Relaxed structures from a DFT study of interstitial H in amorphous In-Ga-Zn oxide (In:Ga:Zn = 2:2:1)

They can include metastable forms and reference structures, such as a clean host or a free molecule. Learned potentials proposed many of the starting structures, and made any amorphous part.

A periodic cell (Ga28HIn28O98Zn14, charge +1), relaxed in HSE06:
169
Lattice="12.9176 0 0 0 12.9176 0 0 0 12.9176" pbc="T T T"
O 4.934 0.832 0.136
O 7.652 7.929 0.073
Ga 8.557 11.592 0.21
O 0.821 11.448 0.268
Ga 9.179 3.49 0.436
Ga 1.411 6.82 0.44
In 1.089 0.568 0.569
O 3.866 3.781 0.627
In 4.396 5.829 0.665
In 9.13 6.562 0.709
O 2.032 8.595 0.698
O 0.878 2.607 0.827
Ga 11.782 11.097 0.921
O 7.641 0.037 1.024
O 10.679 2.39 1.055
In 12.187 3.972 1.063
O 12.584 6.352 1.1
O 9.907 10.741 1.115
O 11.871 0.085 1.156
O 10.175 4.844 1.441
O 4.911 7.863 1.386
Ga 3.709 9.335 1.393
O 4.68 11.056 1.364
O 7.693 2.817 1.484
O 2.408 5.829 1.733
Ga 6.706 8.004 1.672
Zn 4.1 0.174 1.758
In 2.329 3.62 1.977
O 10.175 7.711 2.239
O 2.283 0.397 2.316
O 7.558 6.441 2.258
Zn 9.296 9.421 2.368
Zn 1.136 9.273 2.492
O 12.405 10.254 2.482
O 7.304 9.465 2.572
In 6.94 4.309 2.716
O 5.09 5.158 2.711
Ga 11.763 6.954 2.739
In 7.498 1.089 2.82
O 0.462 4.322 2.806
In 11.33 1.194 2.954
O 2.908 9.771 2.958
In 6.002 11.071 3.047
O 5.494 0.339 3.093
O 9.403 0.587 3.426
Zn 10.096 4.561 3.363
O 0.344 7.738 3.62
O 3.183 2.622 3.737
Ga 1.996 1.183 3.945
O 11.02 3.003 3.888
In 1.636 6.082 3.874
O 9.886 10.423 3.967
O 11.474 5.738 4.124
Zn 8.116 6.783 4.131
O 3.366 7.205 4.131
Ga 11.783 10.683 4.133
O 0.262 1.768 4.249
O 6.809 2.615 4.173
O 8.365 4.772 4.198
Ga 4.832 6.155 4.242
Zn 5.006 1.806 4.282
O 7.414 11.832 4.384
Ga 12.66 3.688 4.49
Ga 9.215 12.092 4.51
O 11.858 12.485 4.49
O 6.24 7.274 4.654
O 5.05 10.534 4.822
In 3.493 9.186 4.87
O 1.41 4.401 5.134
O 9.363 7.399 5.368
O 1.628 9.812 5.51
O 1.894 0.339 5.617
Zn 3.172 3.554 5.68
O 4.528 5.032 5.704
O 11.734 9.66 5.65
Ga 12.9 0.443 5.819
In 8.156 3.438 5.793
In 9.504 9.344 5.769
Zn 10.615 5.925 5.946
In 0.257 8.199 6.023
O 4.383 1.815 6.104
In 6.389 11.283 6.207
O 11.969 4.157 6.35
O 1.645 6.69 6.283
O 9.539 11.746 6.268
Ga 6.229 7.912 6.369
O 9.519 2.047 6.502
O 7.408 9.344 6.62
O 6.865 0.334 6.755
O 4.454 8.404 6.755
O 9.28 4.822 7.005
O 6.5 3.515 7.143
Ga 1.392 10.633 7.144
O 12.253 1.491 7.229
O 11.8 6.988 7.207
O 0.028 11.877 7.206
In 3.166 0.542 7.297
Ga 5.871 1.806 7.335
Ga 10.964 2.917 7.301
In 0.809 4.931 7.271
Ga 5.478 5.055 7.292
O 6.799 6.39 7.298
Zn 11.132 11.132 7.371
O 2.449 3.566 7.513
In 8.934 0.347 7.628
In 3.115 7.138 7.771
O 10.061 9.525 7.805
O 2.875 11.433 7.827
O 1.121 8.979 7.964
O 5.69 10.992 8.169
Ga 8.294 5.719 8.274
Ga 10.678 7.859 8.342
O 4.778 1.035 8.623
O 4.543 5.847 8.64
In 8.034 9.394 8.714
O 9 7.325 8.781
O 8.143 11.5 8.849
O 10.678 12.47 8.815
O 7.739 1.47 8.929
In 12.58 0.379 9.037
O 1.916 1.06 8.999
O 1.641 6.206 8.967
In 4.061 10.212 9.034
O 10.521 3.148 9.104
Ga 2.03 2.943 9.166
O 0.351 3.745 9.201
In 6.401 12.702 9.233
O 7.744 4.678 9.709
In 0.653 7.87 9.689
O 3.717 8.292 9.716
Zn 8.67 2.891 9.824
O 11.608 8.314 9.857
Zn 5.353 7.007 10.065
O 6.611 8.614 10.089
Zn 9.517 11.669 10.174
O 0.783 11.923 10.25
Ga 11.906 3.286 10.332
Ga 2.426 12.792 10.439
O 2.886 3.621 10.612
O 3.862 11.628 10.615
Zn 2.195 5.404 10.724
O 12.121 1.491 10.841
O 9.144 9.654 10.756
O 1.559 9.307 10.905
O 6.631 12.788 11.211
Ga 6.867 4.705 11.377
Ga 10.693 8.876 11.375
O 0.675 6.587 11.531
Ga 2.995 8.401 11.536
O 6.024 3.05 11.558
Ga 7.556 9.071 11.606
Ga 0.569 10.67 11.575
O 5.628 5.999 11.73
O 8.964 2.317 11.831
O 2.446 0.952 11.896
O 11.661 4.215 11.892
O 9.671 12.377 11.886
In 4 2.471 11.976
Zn 11.804 6.128 12.008
O 3.064 6.646 12.089
O 10.347 7.286 12.118
O 11.813 10.111 12.141
In 10.74 1.108 12.348
O 4.367 9.427 12.268
In 5.265 11.697 12.302
In 7.026 1.475 12.466
H 5.071 8.806 12.496
O 8.205 4.908 12.63
O 7.104 10.562 12.568

A periodic cell (Ga28HIn28O98Zn14, charge -1), relaxed in r2SCAN:
169
Lattice="12.9176 0 0 0 12.9176 0 0 0 12.9176" pbc="T T T"
O 7.608 7.89 0.036
O 4.923 0.83 0.146
O 0.853 11.435 0.268
Ga 8.563 11.548 0.257
Ga 1.387 6.857 0.409
In 1.108 0.574 0.523
Ga 9.175 3.471 0.493
O 3.817 3.89 0.511
In 4.402 5.928 0.657
In 9.077 6.545 0.736
O 0.887 2.628 0.76
O 1.909 8.593 0.772
Ga 11.812 11.079 0.928
In 12.193 4.009 1.046
O 11.894 0.068 1.146
O 10.734 2.395 1.091
O 12.553 6.346 1.096
O 9.939 10.69 1.125
O 7.637 12.888 1.093
Ga 3.722 9.418 1.276
O 4.733 11.138 1.411
O 7.777 2.741 1.547
O 10.169 4.845 1.461
O 4.862 7.897 1.467
Ga 6.664 8.023 1.638
O 2.369 5.856 1.724
Zn 4.136 0.152 1.788
In 2.333 3.654 1.916
O 7.513 6.466 2.247
O 2.289 0.431 2.29
O 10.167 7.685 2.271
Zn 9.304 9.39 2.389
H 5.334 2.789 2.534
Zn 1.164 9.24 2.494
O 12.434 10.238 2.493
O 7.34 9.457 2.556
O 5.032 5.298 2.69
Ga 11.752 6.92 2.747
In 6.729 4.1 2.793
O 0.433 4.312 2.799
In 7.517 1.011 2.923
In 11.35 1.244 2.939
O 2.933 9.828 2.898
In 6.058 11.069 3.036
O 5.495 0.268 3.168
O 9.481 0.523 3.381
Zn 9.975 4.558 3.369
O 3.028 2.71 3.723
O 0.311 7.721 3.662
In 1.646 6.073 3.841
Ga 1.933 1.216 3.906
Zn 4.974 1.977 4.011
O 10.922 3.025 3.954
O 9.92 10.382 3.981
O 11.444 5.686 4.134
Zn 8.069 6.769 4.092
O 0.183 1.773 4.228
O 8.232 4.763 4.176
Ga 4.818 6.243 4.23
O 3.323 7.26 4.186
Ga 11.823 10.633 4.15
O 6.978 2.419 4.422
O 7.509 11.854 4.377
Ga 12.575 3.755 4.483
Ga 9.333 12.084 4.536
O 11.835 12.438 4.524
O 6.22 7.35 4.675
In 3.506 9.265 4.82
O 5.125 10.525 4.833
O 1.345 4.422 5.144
O 9.335 7.346 5.356
O 1.603 9.81 5.471
O 1.85 0.341 5.566
Zn 3.145 3.578 5.612
O 4.53 5.041 5.661
O 11.742 9.625 5.682
Ga 12.872 0.422 5.822
In 8.22 3.404 5.817
In 9.508 9.299 5.773
O 4.35 1.8 5.886
Zn 10.601 5.906 5.958
In 0.269 8.157 6.001
In 6.476 11.34 6.183
O 1.667 6.67 6.3
O 9.566 11.719 6.307
O 11.951 4.17 6.383
Ga 6.222 7.955 6.396
O 9.596 2.017 6.546
O 7.44 9.355 6.63
O 6.938 0.389 6.809
O 4.46 8.5 6.814
O 9.282 4.819 7.023
Ga 5.803 1.831 7.069
Ga 1.392 10.603 7.129
In 3.158 0.555 7.21
O 6.499 3.523 7.161
O 11.808 6.954 7.224
O 0.032 11.851 7.214
O 12.293 1.48 7.25
Ga 11.009 2.902 7.346
In 0.821 4.92 7.283
Ga 5.465 5.056 7.267
O 6.788 6.406 7.303
Zn 11.15 11.091 7.413
O 2.48 3.522 7.465
In 9.001 0.341 7.686
O 2.903 11.425 7.711
In 3.108 7.179 7.775
O 10.084 9.492 7.82
O 1.166 8.941 7.965
O 5.735 11.088 8.108
Ga 8.273 5.709 8.282
Ga 10.685 7.822 8.367
O 4.779 1.134 8.471
O 4.532 5.848 8.624
In 8.059 9.408 8.733
O 8.998 7.306 8.802
In 4.13 10.201 8.898
O 8.15 11.506 8.864
O 10.725 12.414 8.874
O 1.926 1.039 8.959
O 1.671 6.169 8.984
In 12.618 0.353 9.06
O 7.934 1.393 9.111
Ga 2.086 2.922 9.139
O 10.565 3.163 9.14
O 0.39 3.701 9.188
In 6.391 12.815 9.211
O 7.77 4.661 9.724
In 0.66 7.817 9.718
O 3.76 8.313 9.677
Zn 8.73 2.905 9.906
O 11.605 8.283 9.888
Zn 5.361 7.005 10.05
O 6.577 8.633 10.05
Zn 9.465 11.701 10.219
O 0.827 11.874 10.238
Ga 11.961 3.272 10.354
O 3.946 11.695 10.427
Ga 2.465 12.768 10.386
O 2.946 3.62 10.571
Zn 2.278 5.406 10.752
O 9.112 9.642 10.772
O 12.172 1.474 10.875
O 1.55 9.242 10.916
O 6.588 12.768 11.214
Ga 6.868 4.681 11.383
Ga 10.667 8.882 11.396
O 0.662 6.49 11.532
Ga 3.13 8.507 11.489
O 6.067 3.009 11.561
Ga 7.475 9.064 11.608
Ga 0.609 10.629 11.586
O 5.62 5.978 11.682
O 2.458 0.942 11.839
O 8.995 2.297 11.889
O 11.634 4.216 11.884
O 9.672 12.358 11.934
In 4.032 2.459 11.973
Zn 11.768 6.135 12.002
O 3.07 6.739 12.062
O 10.321 7.288 12.147
O 11.827 10.102 12.139
In 5.212 11.608 12.27
In 10.759 1.096 12.376
O 4.18 9.666 12.353
In 7.03 1.418 12.531
O 8.204 4.875 12.634
O 7.112 10.553 12.587

A periodic cell (Ga28HIn28O98Zn14, charge -1), relaxed in HSE06:
169
Lattice="12.9176 0 0 0 12.9176 0 0 0 12.9176" pbc="T T T"
O 7.635 7.916 0.046
O 4.92 0.827 0.133
Ga 8.578 11.572 0.24
O 0.827 11.454 0.258
Ga 1.39 6.859 0.413
Ga 9.168 3.476 0.481
O 3.8 3.89 0.523
In 1.114 0.572 0.56
In 4.399 5.923 0.659
In 9.084 6.546 0.727
O 0.879 2.613 0.799
O 1.923 8.589 0.768
Ga 11.81 11.09 0.93
O 7.684 0.034 1.039
O 10.72 2.39 1.078
In 12.185 3.988 1.052
O 12.564 6.34 1.102
O 9.937 10.72 1.132
O 11.891 0.08 1.157
Ga 3.739 9.406 1.284
O 10.174 4.842 1.444
O 4.877 7.886 1.449
O 4.755 11.127 1.425
O 7.779 2.786 1.558
Ga 6.675 8.02 1.636
O 2.369 5.85 1.722
Zn 4.162 0.148 1.789
In 2.322 3.653 1.923
O 7.531 6.471 2.236
O 10.177 7.696 2.246
O 2.308 0.422 2.305
Zn 9.301 9.398 2.379
H 5.341 2.792 2.544
Zn 1.165 9.247 2.489
O 7.327 9.464 2.548
O 12.438 10.257 2.496
O 5.054 5.308 2.688
Ga 11.744 6.914 2.74
In 6.723 4.099 2.81
O 0.427 4.316 2.791
In 7.527 1.051 2.868
In 11.329 1.223 2.949
O 2.947 9.795 2.905
O 5.546 0.264 3.149
In 6.042 11.052 3.077
O 9.451 0.505 3.392
Zn 9.971 4.538 3.35
O 3.025 2.709 3.72
O 0.304 7.711 3.657
In 1.631 6.081 3.81
Ga 1.934 1.219 3.912
O 10.936 3.012 3.93
Zn 4.993 1.955 4.03
O 9.913 10.38 3.988
O 11.424 5.679 4.117
Zn 8.055 6.756 4.093
Ga 11.808 10.649 4.147
O 0.189 1.778 4.23
O 8.231 4.749 4.174
Ga 4.813 6.23 4.237
O 3.313 7.233 4.196
O 6.997 2.403 4.421
O 7.482 11.774 4.434
Ga 12.578 3.754 4.474
Ga 9.282 12.064 4.538
O 11.853 12.451 4.51
O 6.215 7.334 4.678
In 3.502 9.233 4.828
O 5.088 10.527 4.857
O 1.343 4.46 5.126
O 9.329 7.364 5.336
O 1.621 9.792 5.491
O 1.852 0.36 5.579
Zn 3.136 3.589 5.606
O 4.546 5.027 5.666
O 11.747 9.627 5.667
Ga 12.875 0.432 5.82
In 8.215 3.401 5.817
In 9.513 9.297 5.776
O 4.342 1.785 5.892
Zn 10.591 5.918 5.939
In 0.273 8.167 6.021
In 6.446 11.297 6.22
O 1.665 6.688 6.347
O 9.586 11.732 6.299
O 11.968 4.16 6.375
Ga 6.226 7.931 6.399
O 9.584 2.027 6.562
O 7.436 9.333 6.65
O 6.924 0.353 6.831
O 4.459 8.446 6.787
O 9.277 4.818 7.005
Ga 5.797 1.808 7.062
Ga 1.384 10.611 7.128
In 3.152 0.548 7.223
O 6.495 3.497 7.153
O 11.796 6.958 7.198
O 0.035 11.864 7.203
O 12.283 1.478 7.253
Ga 11.01 2.909 7.339
In 0.822 4.935 7.273
Ga 5.478 5.042 7.271
O 6.799 6.384 7.297
Zn 11.157 11.086 7.397
O 2.465 3.547 7.461
In 9.005 0.329 7.671
O 2.89 11.427 7.722
In 3.134 7.158 7.79
O 10.088 9.481 7.81
O 1.085 8.981 7.977
O 5.708 11.064 8.14
Ga 8.284 5.701 8.278
Ga 10.697 7.819 8.361
O 4.784 1.106 8.46
O 4.555 5.848 8.627
In 8.071 9.387 8.737
O 9.012 7.295 8.789
O 8.15 11.479 8.85
O 10.726 12.408 8.855
O 1.927 1.058 8.964
O 1.68 6.197 8.998
In 4.089 10.245 8.956
In 12.601 0.356 9.052
O 7.966 1.357 9.119
Ga 2.08 2.942 9.134
O 10.571 3.197 9.128
O 0.393 3.726 9.187
In 6.412 12.801 9.186
O 7.763 4.653 9.713
In 0.673 7.838 9.723
O 3.759 8.339 9.685
Zn 8.739 2.901 9.884
O 11.612 8.251 9.888
Zn 5.368 7.015 10.07
O 6.611 8.617 10.063
Zn 9.477 11.689 10.199
O 0.806 11.905 10.248
Ga 11.962 3.283 10.344
Ga 2.435 12.806 10.412
O 3.889 11.704 10.472
O 2.944 3.62 10.572
O 12.136 1.483 10.848
Zn 2.28 5.416 10.755
O 9.133 9.635 10.767
O 1.55 9.264 10.92
O 6.54 12.766 11.184
Ga 6.873 4.68 11.381
Ga 10.68 8.868 11.391
O 0.676 6.516 11.542
Ga 3.118 8.517 11.51
O 6.055 3.016 11.571
Ga 7.498 9.077 11.612
Ga 0.593 10.645 11.58
O 5.627 5.97 11.697
O 2.437 0.97 11.866
O 8.985 2.298 11.882
O 11.673 4.211 11.887
O 9.689 12.365 11.912
In 4.023 2.47 11.988
Zn 11.786 6.129 12.018
O 3.084 6.746 12.065
O 11.823 10.101 12.138
O 10.337 7.284 12.152
In 5.208 11.608 12.278
In 10.753 1.105 12.368
O 4.179 9.674 12.363
In 7.025 1.41 12.469
O 8.227 4.885 12.607
O 7.13 10.582 12.563

A periodic cell (Ga28HIn28O98Zn14, charge -1), relaxed in r2SCAN:
169
Lattice="12.9176 0 0 0 12.9176 0 0 0 12.9176" pbc="T T T"
O 7.628 7.815 0.017
O 4.856 0.761 0.08
O 0.83 11.436 0.244
Ga 8.498 11.471 0.295
Ga 1.441 6.829 0.406
In 1.083 0.573 0.509
Ga 9.067 3.407 0.6
O 3.882 3.788 0.577
In 4.432 5.856 0.666
In 9.143 6.539 0.719
O 1.953 8.578 0.728
O 0.888 2.622 0.771
Ga 11.803 11.084 0.901
In 12.203 3.985 1.021
O 11.871 0.08 1.128
O 10.651 2.384 1.09
O 12.63 6.361 1.074
O 9.949 10.658 1.088
O 7.397 2.497 1.292
Ga 3.756 9.36 1.296
O 7.421 12.543 1.315
O 10.32 4.917 1.361
O 4.693 11.125 1.432
O 4.906 7.827 1.495
Ga 6.709 8.014 1.628
O 2.443 5.822 1.728
Zn 4.11 0.158 1.777
In 2.354 3.619 1.947
O 10.233 7.701 2.235
O 2.27 0.465 2.28
O 7.605 6.498 2.303
Zn 1.149 9.23 2.447
Zn 9.355 9.382 2.397
H 8.778 3.666 2.451
O 7.389 9.438 2.548
O 12.439 10.26 2.474
In 7.049 4.3 2.715
O 5.159 5.119 2.708
Ga 11.792 6.891 2.719
O 0.478 4.321 2.789
In 7.462 1.056 2.875
In 11.355 1.244 2.938
O 2.915 9.763 2.883
In 6.176 11.149 2.908
O 5.423 0.405 3.174
Zn 9.997 4.558 3.335
O 9.435 0.621 3.386
O 0.343 7.712 3.641
O 3.185 2.673 3.76
Ga 1.994 1.23 3.922
O 10.983 3.031 3.925
In 1.69 6.074 3.861
O 9.918 10.463 3.955
O 11.458 5.683 4.117
O 3.41 7.206 4.144
Ga 11.822 10.688 4.123
O 0.246 1.792 4.228
O 6.853 2.646 4.215
Ga 4.892 6.163 4.207
Zn 8.121 6.883 4.162
Zn 5.023 1.885 4.328
O 8.33 4.935 4.402
O 7.481 11.921 4.375
Ga 12.607 3.763 4.473
Ga 9.298 12.155 4.517
O 11.843 12.495 4.494
O 6.236 7.338 4.682
O 5.147 10.535 4.706
In 3.552 9.233 4.779
O 1.379 4.4 5.144
O 9.423 7.446 5.385
O 1.651 9.819 5.453
O 1.894 0.369 5.591
Zn 3.172 3.585 5.682
O 4.544 5.049 5.687
O 11.763 9.686 5.658
Ga 12.895 0.471 5.805
In 8.155 3.471 5.835
In 9.514 9.405 5.771
Zn 10.586 5.91 5.947
In 0.273 8.191 5.956
In 6.393 11.337 6.137
O 4.423 1.895 6.155
O 1.663 6.686 6.245
O 9.56 11.766 6.287
O 11.932 4.175 6.368
Ga 6.229 7.955 6.4
O 9.496 2.037 6.531
O 7.431 9.378 6.609
O 6.864 0.377 6.745
O 4.462 8.503 6.798
O 9.33 4.815 7.112
Ga 1.405 10.63 7.094
O 12.227 1.49 7.221
O 6.521 3.568 7.225
O 11.829 6.986 7.195
O 0.034 11.879 7.197
In 3.187 0.582 7.264
Ga 10.934 2.929 7.322
In 0.785 4.947 7.267
Ga 5.474 5.089 7.286
O 6.808 6.425 7.335
Ga 5.927 1.844 7.442
Zn 11.141 11.158 7.411
O 2.445 3.578 7.502
In 8.895 0.349 7.675
In 3.093 7.18 7.746
O 2.902 11.448 7.729
O 10.08 9.551 7.819
O 1.216 8.959 7.938
O 5.721 11.002 8.105
Ga 8.297 5.725 8.334
Ga 10.694 7.866 8.318
O 4.512 5.859 8.626
O 4.755 1.065 8.664
In 8.043 9.418 8.714
O 9.018 7.344 8.795
O 7.633 1.498 8.948
O 1.639 6.181 8.943
In 4.076 10.163 8.9
O 8.129 11.538 8.889
O 10.662 12.464 8.883
In 12.584 0.381 9.041
O 1.895 1.06 8.952
Ga 2.013 2.945 9.15
O 10.488 3.047 9.139
O 0.309 3.694 9.155
In 6.314 12.667 9.296
In 0.667 7.854 9.689
O 3.734 8.284 9.701
O 7.8 4.693 9.798
O 11.618 8.345 9.835
Zn 8.633 2.862 9.896
O 6.584 8.589 10.029
Zn 5.333 6.987 10.069
O 0.814 11.885 10.197
Ga 11.898 3.247 10.334
Zn 9.468 11.679 10.256
O 3.949 11.676 10.434
Ga 2.461 12.765 10.36
O 2.863 3.636 10.593
Zn 2.232 5.432 10.724
O 9.102 9.645 10.758
O 12.137 1.454 10.883
O 1.563 9.278 10.897
O 6.658 12.66 11.275
O 6.001 2.971 11.439
Ga 6.844 4.635 11.427
Ga 10.672 8.881 11.353
O 0.677 6.542 11.496
Ga 3.094 8.488 11.534
Ga 0.59 10.651 11.548
Ga 7.48 8.993 11.587
O 5.609 5.949 11.7
O 2.405 0.948 11.805
O 8.937 2.309 11.868
In 3.982 2.446 11.937
O 11.688 4.215 11.852
Zn 11.805 6.129 12.009
O 9.528 12.397 11.977
O 3.08 6.697 12.075
O 10.339 7.278 12.087
O 11.8 10.144 12.083
In 5.198 11.54 12.302
In 10.696 1.102 12.361
O 4.221 9.598 12.37
In 6.929 1.377 12.491
O 7.074 10.441 12.595
O 8.062 4.827 12.823

A periodic cell (Ga28HIn28O98Zn14, charge -1), relaxed in HSE06:
169
Lattice="12.9176 0 0 0 12.9176 0 0 0 12.9176" pbc="T T T"
O 7.657 7.867 0.049
O 4.841 0.759 0.08
O 0.801 11.456 0.241
Ga 8.552 11.536 0.224
Ga 1.439 6.853 0.412
In 1.083 0.568 0.562
Ga 9.05 3.425 0.608
O 3.846 3.804 0.572
In 4.424 5.855 0.663
In 9.148 6.546 0.71
O 1.972 8.592 0.744
O 0.864 2.599 0.844
Ga 11.799 11.095 0.912
In 12.184 3.965 1.044
O 10.633 2.38 1.089
O 12.636 6.388 1.09
O 9.939 10.716 1.111
O 7.587 12.813 1.08
O 11.866 0.093 1.154
O 7.293 2.619 1.281
Ga 3.775 9.345 1.302
O 10.324 4.925 1.35
O 4.914 7.813 1.481
O 4.752 11.105 1.451
Ga 6.711 8.004 1.64
O 2.435 5.829 1.719
Zn 4.124 0.13 1.769
In 2.334 3.636 1.943
O 10.219 7.728 2.215
O 2.287 0.41 2.305
O 7.606 6.48 2.288
Zn 9.32 9.408 2.379
H 8.796 3.602 2.453
Zn 1.168 9.256 2.468
O 12.448 10.281 2.487
O 7.343 9.447 2.563
In 7.04 4.297 2.715
O 5.16 5.123 2.709
Ga 11.771 6.911 2.715
In 7.463 1.107 2.777
O 0.471 4.344 2.789
In 11.307 1.223 2.948
O 2.961 9.737 2.906
O 5.487 0.361 3.138
In 6.065 11.074 3.055
Zn 9.999 4.544 3.323
O 9.375 0.61 3.416
O 0.333 7.715 3.648
O 3.171 2.659 3.718
In 1.661 6.081 3.826
Ga 1.985 1.215 3.921
O 11.008 3.023 3.898
O 9.904 10.453 3.963
O 11.431 5.697 4.101
Ga 11.799 10.701 4.124
O 0.253 1.795 4.236
Zn 5.009 1.879 4.24
O 6.841 2.624 4.198
Ga 4.879 6.14 4.217
Zn 8.099 6.853 4.162
O 3.389 7.168 4.159
O 8.313 4.903 4.387
O 7.439 11.796 4.437
Ga 12.625 3.747 4.47
Ga 9.23 12.123 4.513
O 11.841 12.509 4.484
O 6.223 7.317 4.684
In 3.529 9.177 4.818
O 5.072 10.537 4.826
O 1.392 4.428 5.123
O 9.395 7.456 5.368
O 1.65 9.789 5.473
O 1.881 0.367 5.594
O 11.76 9.689 5.65
Zn 3.159 3.589 5.658
O 4.566 5.016 5.693
Ga 12.888 0.478 5.803
In 8.151 3.458 5.828
In 9.509 9.396 5.776
Zn 10.576 5.925 5.924
In 0.266 8.187 5.978
O 4.358 1.826 6.064
In 6.392 11.289 6.225
O 1.662 6.695 6.297
O 9.563 11.764 6.273
O 11.966 4.169 6.355
Ga 6.231 7.914 6.408
O 9.508 2.056 6.524
O 7.417 9.342 6.649
O 6.874 0.359 6.784
O 4.46 8.429 6.773
O 9.327 4.807 7.082
Ga 1.385 10.622 7.097
O 12.223 1.495 7.225
O 6.5 3.507 7.199
O 11.811 6.983 7.169
O 0.04 11.889 7.181
In 3.149 0.545 7.273
Ga 5.823 1.812 7.277
Ga 10.943 2.952 7.314
In 0.805 4.952 7.262
Ga 5.485 5.059 7.297
O 6.823 6.381 7.325
Zn 11.155 11.136 7.378
O 2.456 3.584 7.492
In 8.948 0.349 7.654
O 2.879 11.43 7.739
In 3.116 7.162 7.774
O 10.087 9.528 7.807
O 1.125 8.983 7.952
O 5.681 11.03 8.161
Ga 8.316 5.705 8.329
Ga 10.708 7.855 8.318
O 4.765 1.056 8.59
O 4.541 5.859 8.634
In 8.065 9.378 8.734
O 9.035 7.321 8.784
O 8.137 11.485 8.843
O 10.684 12.447 8.833
In 12.569 0.387 9.033
O 1.899 1.073 8.967
O 7.821 1.411 9.033
O 1.654 6.206 8.967
In 4.042 10.233 8.986
Ga 2.034 2.959 9.144
O 10.525 3.13 9.128
O 0.343 3.724 9.155
In 6.39 12.726 9.243
In 0.681 7.868 9.708
O 3.743 8.322 9.704
O 7.794 4.676 9.781
O 11.626 8.312 9.84
Zn 8.69 2.87 9.908
Zn 5.348 6.998 10.092
O 6.619 8.575 10.06
Zn 9.485 11.669 10.19
O 0.773 11.914 10.222
Ga 11.93 3.273 10.326
Ga 2.405 12.805 10.415
O 3.856 11.69 10.504
O 2.88 3.637 10.592
Zn 2.242 5.439 10.739
O 12.105 1.475 10.848
O 9.125 9.631 10.758
O 1.568 9.298 10.906
O 6.589 12.689 11.226
O 5.991 2.974 11.443
Ga 6.85 4.629 11.421
Ga 10.685 8.86 11.355
O 0.691 6.566 11.517
Ga 3.099 8.509 11.545
Ga 7.503 9.025 11.607
Ga 0.57 10.656 11.554
O 5.619 5.941 11.717
O 2.369 0.993 11.847
O 8.932 2.311 11.899
O 11.754 4.208 11.868
O 9.651 12.366 11.904
In 3.984 2.454 11.955
Zn 11.824 6.122 12.045
O 3.094 6.722 12.077
O 10.347 7.261 12.085
O 11.811 10.1 12.117
In 5.209 11.558 12.299
In 10.696 1.124 12.353
O 4.23 9.618 12.381
In 6.936 1.388 12.472
O 7.117 10.505 12.576
O 8.108 4.852 12.77
